Relaxed structures from a DFT study of an O vacancy near the interface of amorphous HfO2 on amorphous InGaZnO4

They can include metastable forms and reference structures, such as a clean host or a free molecule. Learned potentials proposed many of the starting structures, and made any amorphous part.

A periodic cell (Ga20Hf40In20O159Zn20, charge +2), relaxed in r2SCAN:
259
Lattice="11 0 0 0 11 0 0 0 26.3517" pbc="T T T"
Zn 7.003 5.159 0.03
O 6 8.388 0.135
In 1.693 9.45 0.124
O 5.282 10.979 0.376
Ga 0.925 4.247 0.606
O 3.385 8.299 0.682
Zn 5.449 1.88 0.911
O 3.711 5.278 0.946
In 8.916 2.567 0.977
O 0.289 5.877 0.96
O 0.007 8.405 1.064
O 7.88 9.727 1.446
In 9.946 10.189 1.515
O 8.936 7.026 1.583
Zn 7.144 7.745 1.576
In 4.802 9.581 1.796
O 6.92 5.335 1.931
O 1.035 10.414 1.998
Zn 7.381 0.493 2.091
In 2.104 1.148 2.125
O 6.955 2.454 2.13
Zn 3.412 3.81 2.115
O 3.995 1.995 2.239
O 1.408 3.331 2.221
Ga 0.278 7.116 2.36
In 3.634 6.684 2.481
O 9.364 1.02 2.613
O 9.353 3.877 2.672
Ga 8.617 5.595 2.728
O 5.449 7.789 2.806
O 1.867 7.73 3.02
Zn 6.087 3.969 3.065
O 3.377 10.397 3.104
O 6.006 10.872 3.29
O 4.355 4.631 3.604
Ga 1.725 9.56 3.588
O 10.412 6.181 3.702
In 0.19 4.055 3.815
O 10.331 9.374 3.803
Zn 4.41 0.9 3.933
Zn 8.42 2.513 4.013
O 1.342 0.83 4.168
O 7.878 6.118 4.459
In 10.316 0.407 4.608
O 3.63 6.718 4.822
In 5.788 7.297 4.809
In 9.28 7.825 4.769
Ga 6.881 10.44 4.842
O 6.889 3.386 4.901
O 7.364 8.716 5.023
O 10.16 2.704 5.101
O 8.229 0.687 5.257
O 3.77 2.133 5.383
O 1.411 4.128 5.441
O 2.035 9.353 5.411
In 3.481 4.524 5.523
Ga 7.369 4.911 5.844
O 5.567 0.138 5.919
In 2.119 0.744 6.119
Zn 5.528 2.213 6.093
Ga 2.993 7.905 6.06
O 5.768 5.718 6.216
O 0.082 10.841 6.508
O 4.783 8.411 6.577
Ga 0.018 3.294 6.746
O 10.012 7.649 6.666
Zn 0.526 8.898 6.922
Ga 8.098 1.149 7.096
Ga 4.886 10.125 7.301
O 8.399 4.993 7.352
O 1.929 7.469 7.459
O 1.172 2.031 7.589
O 6.679 2.252 7.578
O 3.409 4.577 7.593
O 3.165 10.698 7.64
O 9.451 2.334 7.7
Ga 9.803 6.192 7.742
Zn 5.627 6.963 7.722
O 0.082 4.846 7.758
O 8.648 10.702 8.066
Zn 1.829 5.642 8.156
In 10.583 0.575 8.481
O 7.288 7.341 8.636
O 5.894 10.475 8.744
In 7.969 3.514 8.891
O 0.661 9.626 8.879
Zn 2.159 2.359 9.178
In 7.633 9.28 9.184
Ga 4.335 4.557 9.266
O 4.604 6.478 9.262
Ga 2.468 10.028 9.258
Zn 5.622 1.359 9.377
O 4.086 2.688 9.521
O 10.254 6.831 9.454
O 6.223 4.518 9.953
O 3.74 8.936 9.982
O 2.498 5.428 10.142
O 7.292 1.962 10.19
Ga 10.931 8.483 10.169
O 2.244 0.512 10.257
O 10.199 1.063 10.447
In 6.415 6.659 10.523
Ga 3.224 7.172 10.544
O 9.018 4.047 10.642
O 9.284 9.208 10.633
Ga 9.695 5.756 10.854
O 1.47 2.776 10.951
O 6.537 8.838 11.011
O 1.47 7.964 11.083
O 5.144 0.631 11.214
Ga 4.952 9.818 11.178
In 8.396 0.633 11.327
Zn 0.76 0.646 11.577
In 3.511 1.847 11.564
Zn 6.895 3.387 11.639
O 8.219 6.504 11.639
Ga 1.794 4.427 11.662
O 0.067 5.198 11.92
O 4.624 6.781 11.877
O 3.594 3.919 12.133
In 9.908 3.215 12.432
O 0.329 9.957 12.54
In 8.595 8.487 12.566
O 7.98 2.162 12.847
O 4.256 9.406 12.826
Ga 4.558 5.241 12.857
Ga 1.095 8.325 12.972
O 8.09 10.527 13.023
O 6.263 4.529 13.123
O 10.842 1.562 13.198
O 2.703 1.001 13.293
O 10.422 7.479 13.328
O 2.038 6.68 13.459
Zn 5.528 8.22 13.532
O 1.256 3.921 13.589
Zn 7.791 5.806 13.703
O 7.244 7.64 13.857
Zn 10.326 10.732 13.943
O 9.419 4.599 13.967
Hf 0.248 5.706 14.125
Zn 3.282 10.31 14.181
Hf 1.487 2.122 14.439
Hf 7.465 0.963 14.604
O 4.293 5.511 14.688
O 1.857 8.835 14.753
O 5.695 2.244 15.036
Hf 2.995 7.085 15.276
O 4.696 8.196 15.338
Hf 5.686 4.218 15.376
O 9.026 10.899 15.377
O 0.707 0.298 15.528
O 8.481 2.359 15.703
O 7.347 5.198 15.658
O 6.13 10.822 15.718
O 2.929 2.623 15.82
O 0.154 2.793 15.9
O 1.659 5.605 15.858
O 10.214 6.009 15.904
O 3.394 10.709 16.077
Hf 9.176 4.278 16.18
Hf 4.533 1.264 16.485
Hf 10.049 1.173 16.582
Hf 1.259 9.682 16.695
Hf 5.804 9.053 16.774
O 7.464 8.027 16.916
O 2.372 7.811 17.142
O 10.777 8.228 17.136
O 5.376 4.261 17.322
Hf 1.741 3.336 17.432
Hf 0.588 6.379 17.465
O 10.841 4.299 17.649
O 10.398 10.569 17.833
O 5.038 7.38 17.916
O 5.805 1.45 18.038
O 8.272 4.614 17.953
Hf 6.675 6.08 18.146
Hf 8.989 8.73 18.104
O 3.417 2.265 18.249
O 9.284 1.978 18.297
O 2.197 10.195 18.337
O 0.975 1.891 18.535
O 5.036 9.888 18.537
O 2.062 5.092 18.58
O 7.886 10.364 18.566
Hf 3.479 8.446 18.981
Hf 5.141 3.2 19.136
O 8.039 7.163 19.189
Hf 9.751 3.792 19.301
O 10.533 6.038 19.331
Hf 9.557 0.427 19.617
Hf 2.459 0.811 19.61
Hf 6.218 0.217 19.723
O 5.776 5.255 19.722
O 1.597 7.689 19.678
O 9.915 8.748 19.955
O 6.76 2.491 20.158
O 4.462 1.247 20.346
Hf 1.323 5.692 20.406
O 8.542 4.787 20.543
O 0.383 0.112 20.584
O 2.885 9.878 20.609
O 4.185 7.552 20.659
O 9.582 2.193 20.778
O 4.035 3.817 20.766
O 0.353 3.967 20.766
O 8.011 0.117 20.922
Hf 9.202 6.706 20.866
Hf 0.712 9.055 21.009
O 2.135 1.923 21.332
O 5.881 9.848 21.401
Hf 4.56 5.687 21.566
Hf 7.439 3.536 21.715
O 0.094 6.917 21.783
Hf 0.263 2.177 21.895
O 7.797 7.728 21.914
O 2.478 5.885 22.038
Hf 3.979 2.281 22.245
Hf 4.052 9.202 22.203
O 6.362 5.159 22.371
Hf 7.737 9.718 22.354
O 9.998 9.39 22.46
O 1.98 8.609 22.604
O 3.993 0.187 22.779
O 6.021 2.399 22.813
O 8.825 5.54 22.887
O 4.94 7.319 23.131
O 4.023 4.215 23.239
O 8.548 2.84 23.274
O 0.441 0.725 23.474
Hf 1.41 6.896 23.506
O 0.223 3.268 23.621
Hf 7.118 6.671 23.554
O 8.434 10.961 23.941
O 2.982 1.962 24.131
O 6.947 8.702 24.068
Hf 9.585 4.372 24.3
Hf 10.299 10.186 24.252
O 6.071 0.25 24.436
Hf 7.12 1.986 24.514
O 3.801 9.339 24.504
O 10.945 5.913 24.646
Hf 4.092 0.325 24.803
O 2.907 6.343 24.824
O 0.573 8.461 24.879
Hf 1.089 1.836 25.064
Hf 3.951 4.368 25.154
O 5.615 5.801 25.175
Hf 4.47 7.584 25.246
O 8.345 6.266 25.277
O 5.354 2.82 25.566
O 8.069 3.648 25.646
O 9.123 9.037 25.602
Hf 7.213 9.986 25.688
O 2.194 3.539 25.884
O 10.897 0.232 26.007
Hf 10.033 7.229 25.983
O 2.473 0.49 26.218
O 10.641 3.104 26.195
O 7.85 1.002 26.302

A periodic cell (Ga20Hf40In20O159Zn20, charge +2), relaxed in r2SCAN:
259
Lattice="11 0 0 0 11 0 0 0 26.3517" pbc="T T T"
Zn 7.135 5.172 0.035
O 6.071 8.414 0.113
In 1.707 9.415 0.138
O 5.393 0.057 0.397
Ga 0.978 4.212 0.467
O 3.496 8.303 0.635
Zn 5.459 1.964 0.947
O 3.747 5.105 0.939
In 9.016 2.518 0.986
O 0.182 8.366 1.115
O 0.414 5.752 1.192
Zn 7.207 7.675 1.518
O 7.877 9.714 1.483
O 8.98 7.012 1.553
In 4.939 9.596 1.731
In 9.961 9.928 1.733
In 2.236 1.082 1.92
O 1.398 3.027 1.918
O 7.072 5.314 1.933
Zn 7.417 0.489 2.099
O 7.019 2.437 2.155
In 3.829 6.704 2.21
O 1.014 10.459 2.183
O 4.042 2.121 2.292
Zn 3.234 3.902 2.405
O 9.4 0.977 2.621
O 9.463 3.802 2.705
O 5.556 7.811 2.736
Ga 8.785 5.58 2.756
Ga 0.82 6.338 2.917
Zn 6.165 3.987 3.019
O 2.068 7.649 2.96
O 3.442 10.437 2.96
Ga 1.921 9.424 3.44
O 6.028 10.905 3.388
O 4.558 4.851 3.584
In 0.387 3.373 3.741
O 10.278 6.237 3.848
Zn 4.436 0.952 3.853
O 1.815 4.912 3.876
O 10.169 9.414 3.864
Zn 8.39 2.531 4.03
O 1.165 1.375 4.229
O 7.788 6.109 4.468
In 10.308 0.366 4.597
In 5.861 7.314 4.745
In 9.232 7.813 4.768
O 3.745 7.032 4.859
Ga 6.959 10.479 4.887
O 6.832 3.369 4.952
O 7.354 8.739 5.067
O 8.287 0.766 5.269
O 10.066 2.913 5.252
O 2.119 9.578 5.268
O 3.75 1.937 5.372
In 3.59 4.999 5.413
Ga 7.32 4.913 5.849
In 2.048 0.792 6.101
Zn 5.423 2.33 6.11
Ga 3.069 8.198 6.093
O 5.721 5.758 6.239
O 5.977 0.232 6.269
O 0.072 10.802 6.507
O 9.89 7.711 6.711
O 4.823 8.586 6.683
Zn 0.429 8.892 6.94
Ga 10.555 3.238 7
Ga 7.76 1.081 7.122
O 1.88 7.572 7.317
O 3.257 4.643 7.406
O 8.359 4.956 7.37
Ga 4.918 10.258 7.446
O 0.062 4.929 7.485
O 0.965 2.084 7.571
O 3.136 10.75 7.635
O 6.488 2.369 7.682
Ga 9.708 6.218 7.718
Zn 5.608 7.055 7.71
O 9.188 2.26 7.821
O 8.494 10.658 8.03
Zn 1.747 5.751 8.071
In 10.418 0.496 8.45
O 7.254 7.324 8.672
O 0.594 9.613 8.888
In 7.774 3.567 8.964
O 5.798 10.529 8.992
Zn 1.964 2.393 9.16
Ga 4.186 4.62 9.189
O 4.501 6.52 9.184
Ga 2.394 10.082 9.241
In 7.576 9.263 9.251
Zn 5.477 1.485 9.448
O 3.899 2.773 9.448
O 10.255 6.777 9.425
O 6.073 4.551 9.963
O 2.402 5.457 10.035
O 3.648 8.981 9.973
O 2.113 0.566 10.226
Ga 10.888 8.446 10.172
O 7.161 2.015 10.286
O 10.098 0.99 10.418
In 6.324 6.652 10.54
Ga 3.159 7.204 10.514
O 9.021 4.035 10.6
O 9.242 9.136 10.639
Ga 9.621 5.758 10.844
O 1.313 2.842 10.935
O 6.452 8.821 11.038
O 1.418 7.94 11.087
Ga 4.904 9.892 11.123
O 4.986 0.728 11.257
In 8.317 0.679 11.367
Zn 0.65 0.602 11.57
In 3.337 1.91 11.553
Ga 1.697 4.495 11.617
O 8.151 6.495 11.637
Zn 6.766 3.344 11.737
O 4.528 6.774 11.834
O 0.01 5.27 11.923
O 3.469 3.978 12.103
In 9.893 3.237 12.437
O 0.253 9.92 12.527
In 8.564 8.48 12.59
O 4.229 9.447 12.789
O 7.947 2.178 12.89
Ga 4.459 5.266 12.866
Ga 1.052 8.306 12.981
O 7.965 10.514 13.004
O 6.169 4.545 13.121
O 10.768 1.532 13.174
O 2.589 0.998 13.268
O 2.001 6.66 13.444
O 10.373 7.488 13.375
Zn 5.511 8.3 13.515
O 1.136 3.9 13.579
Zn 7.739 5.801 13.727
O 7.194 7.638 13.863
O 9.37 4.603 13.971
Zn 10.311 10.706 13.964
Hf 0.201 5.71 14.149
Zn 3.241 10.327 14.149
Hf 1.412 2.115 14.452
Hf 7.409 0.94 14.613
O 4.245 5.502 14.7
O 1.831 8.83 14.731
O 5.642 2.232 15.033
Hf 2.972 7.094 15.267
O 4.677 8.197 15.322
Hf 5.64 4.205 15.39
O 8.971 10.857 15.357
O 0.653 0.281 15.512
O 8.418 2.322 15.725
O 7.317 5.162 15.66
O 6.08 10.794 15.716
O 2.872 2.61 15.809
O 1.628 5.616 15.838
O 0.07 2.763 15.905
O 10.179 5.983 15.93
O 3.321 10.719 16.047
Hf 9.162 4.239 16.188
Hf 4.505 1.236 16.489
Hf 9.987 1.13 16.574
Hf 1.26 9.681 16.7
Hf 5.819 9.002 16.77
O 7.486 7.992 16.927
O 2.377 7.804 17.131
O 10.787 8.206 17.138
O 5.356 4.227 17.329
Hf 1.737 3.309 17.452
Hf 0.593 6.358 17.478
O 10.855 4.283 17.645
O 10.415 10.548 17.824
O 5.054 7.342 17.896
O 5.812 1.411 18.018
O 8.278 4.585 17.958
Hf 9.011 8.692 18.126
O 3.428 2.228 18.232
Hf 6.708 6.054 18.161
O 9.299 1.958 18.302
O 2.211 10.174 18.335
O 5.055 9.855 18.515
O 0.987 1.884 18.578
O 2.088 5.067 18.562
O 7.918 10.343 18.566
Hf 3.499 8.41 18.976
Hf 5.165 3.153 19.132
O 8.07 7.126 19.204
Hf 9.786 3.773 19.309
O 10.566 6.005 19.343
Hf 9.592 0.405 19.622
Hf 2.486 0.78 19.616
Hf 6.257 0.183 19.717
O 5.819 5.215 19.73
O 1.625 7.651 19.672
O 9.958 8.711 19.958
O 6.79 2.423 20.137
O 4.491 1.215 20.325
Hf 1.385 5.664 20.418
O 0.415 0.083 20.573
O 8.575 4.75 20.56
O 4.221 7.508 20.635
O 2.917 9.846 20.602
O 0.399 3.937 20.734
O 9.586 2.18 20.786
O 4.08 3.783 20.764
O 8.063 0.08 20.932
Hf 9.265 6.659 20.891
Hf 0.748 9.022 21.031
O 2.181 1.892 21.33
O 5.942 9.801 21.373
Hf 4.638 5.649 21.577
Hf 7.494 3.447 21.704
O 0.165 6.864 21.798
Hf 0.299 2.148 21.868
O 7.861 7.7 21.913
O 2.545 5.839 22.045
Hf 4.029 2.247 22.239
Hf 4.104 9.175 22.175
O 6.463 5.112 22.383
Hf 7.791 9.677 22.361
O 10.092 9.331 22.456
O 2.048 8.552 22.602
O 4.099 0.158 22.744
O 6.071 2.353 22.804
O 8.973 5.565 22.888
O 5.015 7.283 23.083
O 4.101 4.174 23.245
O 8.582 2.837 23.307
O 0.458 0.69 23.408
Hf 1.475 6.846 23.538
O 0.272 3.243 23.569
Hf 7.253 6.616 23.562
O 8.528 10.848 23.954
O 3.023 1.857 24.098
O 6.999 8.639 24.087
Hf 9.655 4.359 24.34
Hf 10.393 10.108 24.271
O 6.175 0.217 24.428
O 3.886 9.334 24.446
Hf 7.15 2.004 24.553
Hf 4.195 0.295 24.781
O 0.102 5.806 24.82
O 3.029 6.359 24.823
O 0.649 8.385 24.862
Hf 1.136 1.798 24.978
Hf 4.618 7.608 25.146
Hf 4.02 4.388 25.168
O 5.725 5.806 25.188
O 8.485 6.209 25.275
O 5.397 2.796 25.549
O 2.224 3.556 25.701
O 8.115 3.621 25.676
O 9.221 8.986 25.666
Hf 7.354 9.976 25.686
O 0.104 0.183 25.934
O 10.653 3.09 26.086
O 2.615 0.402 26.236
Hf 10.188 7.188 26.156
O 7.959 0.986 26.277

A periodic cell (Ga20Hf40In20O159Zn20), relaxed in r2SCAN:
259
Lattice="11 0 0 0 11 0 0 0 26.3517" pbc="T T T"
O 7.874 1.139 0.057
O 6.023 8.43 0.108
In 1.711 9.285 0.216
O 5.22 0.052 0.433
Ga 0.908 4.429 0.736
O 9.926 5.68 0.668
O 3.45 8.235 0.671
In 9.61 2.148 0.945
Zn 5.299 1.979 0.988
O 0.165 7.92 1.039
O 3.967 5.099 1.068
O 7.642 9.804 1.51
Zn 7.022 7.661 1.633
O 7.163 5.562 1.698
In 4.828 9.59 1.827
O 0.762 10.249 1.842
O 0.734 2.779 1.898
In 9.715 9.521 1.879
In 1.91 1.013 1.961
Zn 7.315 0.598 2.112
Ga 0.724 6.502 2.142
O 3.732 2.051 2.204
Ga 8.97 5.557 2.274
O 6.636 2.4 2.395
In 3.674 6.654 2.45
O 8.775 7.553 2.426
Zn 3.356 3.893 2.539
O 9.217 3.657 2.618
O 9.292 0.815 2.661
Zn 6.256 4.213 2.713
O 5.399 7.8 2.818
O 3.183 10.363 2.886
O 1.911 7.649 3.031
O 5.867 10.839 3.414
O 10.509 5.897 3.501
Ga 1.549 9.479 3.55
In 0.194 3.822 3.701
O 4.811 4.895 3.673
Zn 4.242 0.903 3.759
Zn 8.183 2.485 3.868
O 10.47 9.285 3.944
O 1.252 0.661 4.101
O 2.181 4.252 4.091
O 7.8 5.905 4.545
In 9.233 7.576 4.535
In 10.235 0.377 4.601
In 5.9 7.059 4.726
O 3.726 6.803 4.888
Ga 6.864 10.313 4.851
O 7.35 8.592 5.003
O 8.218 0.596 5.239
O 10.294 2.666 5.163
O 6.928 3.132 5.205
O 3.739 1.781 5.411
O 2.071 9.364 5.389
In 3.695 4.726 5.485
Ga 7.33 4.756 5.912
In 2.045 0.585 6.077
Zn 5.452 2.13 6.095
Ga 3.053 7.975 6.096
O 5.98 0.058 6.315
O 5.717 5.582 6.338
O 9.982 7.497 6.488
O 0.007 10.723 6.501
O 4.786 8.437 6.71
Zn 0.451 8.779 6.771
Ga 10.65 3.051 6.933
Ga 7.754 0.957 7.067
O 0.125 4.763 7.393
O 8.385 4.874 7.435
O 1.886 7.42 7.39
O 3.311 4.471 7.511
Ga 4.899 10.103 7.471
O 1.02 1.919 7.592
Ga 9.801 6.079 7.598
O 9.212 2.15 7.737
Zn 5.602 6.945 7.72
O 3.153 10.679 7.682
O 6.468 2.181 7.76
Zn 1.789 5.601 8.065
O 8.472 10.584 8.078
In 10.417 0.375 8.433
O 7.225 7.255 8.706
O 0.609 9.51 8.835
In 7.818 3.43 8.934
O 5.754 10.373 9.05
Zn 2.034 2.256 9.154
Ga 4.228 4.505 9.22
O 4.525 6.408 9.235
Ga 2.39 9.972 9.245
O 10.281 6.66 9.335
In 7.578 9.178 9.271
Zn 5.522 1.361 9.443
O 3.941 2.662 9.533
O 6.114 4.448 9.999
O 3.652 8.876 9.991
O 2.404 5.369 10.075
Ga 10.913 8.318 10.08
O 2.167 0.448 10.269
O 7.192 1.938 10.309
O 10.113 0.911 10.402
Ga 3.162 7.11 10.516
O 9.058 3.943 10.58
In 6.336 6.566 10.551
O 9.29 9.017 10.616
Ga 9.643 5.674 10.777
O 1.352 2.733 10.941
O 1.409 7.878 11.078
O 6.499 8.751 11.103
Ga 4.925 9.815 11.098
O 5.058 0.646 11.298
In 8.342 0.627 11.373
Zn 0.667 0.597 11.555
In 3.397 1.825 11.563
Ga 1.709 4.395 11.615
O 8.189 6.403 11.621
Zn 6.747 3.303 11.711
O 0.019 5.213 11.904
O 4.543 6.722 11.86
O 3.491 3.905 12.134
In 9.874 3.216 12.448
In 8.579 8.418 12.554
O 0.309 9.944 12.571
O 4.229 9.395 12.782
O 7.939 2.147 12.902
Ga 4.457 5.214 12.882
Ga 1.067 8.313 12.963
O 8.107 10.481 13.04
O 6.177 4.504 13.134
O 10.789 1.542 13.192
O 2.66 1.004 13.324
O 10.398 7.471 13.356
O 2.019 6.684 13.464
Zn 5.516 8.235 13.487
O 1.182 3.903 13.583
Zn 7.758 5.759 13.682
O 7.21 7.593 13.839
Zn 10.272 10.707 13.947
O 9.399 4.591 13.977
Hf 0.233 5.708 14.125
Zn 3.284 10.307 14.153
Hf 1.444 2.113 14.458
Hf 7.438 0.971 14.636
O 4.259 5.518 14.71
O 1.848 8.848 14.751
O 5.665 2.262 15.078
Hf 2.984 7.127 15.282
O 4.705 8.21 15.328
Hf 5.665 4.239 15.405
O 8.987 10.893 15.4
O 0.682 0.322 15.522
O 7.348 5.184 15.637
O 8.445 2.363 15.721
O 6.099 10.834 15.729
O 2.891 2.628 15.835
O 0.111 2.815 15.923
O 1.652 5.635 15.852
O 10.202 6.019 15.903
O 3.362 10.73 16.056
Hf 9.178 4.281 16.191
Hf 4.519 1.271 16.519
Hf 10.022 1.178 16.578
Hf 1.29 9.732 16.711
Hf 5.821 9.052 16.777
O 7.492 8.045 16.941
O 2.383 7.853 17.148
O 10.784 8.265 17.138
O 5.387 4.318 17.348
Hf 1.752 3.378 17.457
Hf 0.582 6.416 17.453
O 10.861 4.348 17.662
O 10.459 10.611 17.827
O 5.062 7.421 17.926
O 5.84 1.5 18.037
O 8.286 4.654 17.955
Hf 9.018 8.765 18.142
Hf 6.716 6.127 18.179
O 9.31 2.003 18.29
O 3.454 2.308 18.254
O 2.236 10.271 18.342
O 5.075 9.943 18.517
O 1.012 1.974 18.605
O 2.081 5.161 18.576
O 7.932 10.412 18.557
Hf 3.517 8.51 19.007
Hf 5.191 3.241 19.159
O 8.081 7.213 19.229
Hf 9.79 3.807 19.309
O 10.559 6.146 19.331
Hf 9.637 0.442 19.63
Hf 6.281 0.275 19.735
Hf 2.531 0.869 19.654
O 5.814 5.313 19.734
O 1.637 7.791 19.7
O 9.946 8.934 19.983
O 6.821 2.56 20.17
O 4.535 1.314 20.358
Hf 1.346 5.783 20.396
O 8.597 4.816 20.543
O 0.48 0.181 20.601
O 2.972 9.959 20.608
O 9.681 2.215 20.736
O 0.388 4.052 20.734
O 4.227 7.61 20.664
O 4.1 3.869 20.788
O 8.07 0.206 20.914
Hf 9.233 6.721 20.928
Hf 0.757 9.136 21.043
O 2.231 2.015 21.351
O 5.949 9.946 21.415
Hf 4.598 5.733 21.594
Hf 7.488 3.6 21.757
O 0.128 7.049 21.77
Hf 0.347 2.227 21.868
O 7.877 7.862 21.898
O 2.503 5.952 22.031
Hf 4.141 9.298 22.223
Hf 4.072 2.374 22.312
O 6.413 5.234 22.351
Hf 7.865 9.844 22.405
O 2.057 8.698 22.592
O 10.021 9.578 22.565
O 4.015 0.282 22.816
O 6.107 2.475 22.857
O 8.858 5.648 22.878
O 5.021 7.408 23.111
O 8.695 2.873 23.21
O 4.082 4.312 23.259
O 0.575 0.831 23.446
O 0.365 3.399 23.516
Hf 7.135 6.81 23.507
Hf 1.508 6.995 23.498
O 8.476 0.134 24.014
O 7.078 8.857 24.078
O 3.165 2.125 24.25
Hf 9.686 4.398 24.301
Hf 10.372 10.441 24.371
O 6.09 0.359 24.539
O 10.992 6.071 24.53
O 3.903 9.371 24.461
Hf 7.249 2.056 24.576
Hf 4.099 0.351 24.861
O 2.909 6.429 24.858
O 0.592 8.67 24.852
Hf 1.154 2.093 25.021
O 5.607 5.855 25.145
Hf 4.007 4.346 25.236
O 8.235 6.598 25.212
Hf 4.519 7.618 25.251
O 8.111 3.744 25.465
O 5.455 2.927 25.658
Hf 10.027 7.311 25.8
Hf 7.228 10.092 25.774
O 10.768 0.825 25.919
O 10.696 3.416 25.945
O 9.25 9.299 25.87
O 2.198 3.695 25.952
O 2.38 0.38 26.134
Zn 7.087 5.168 26.19
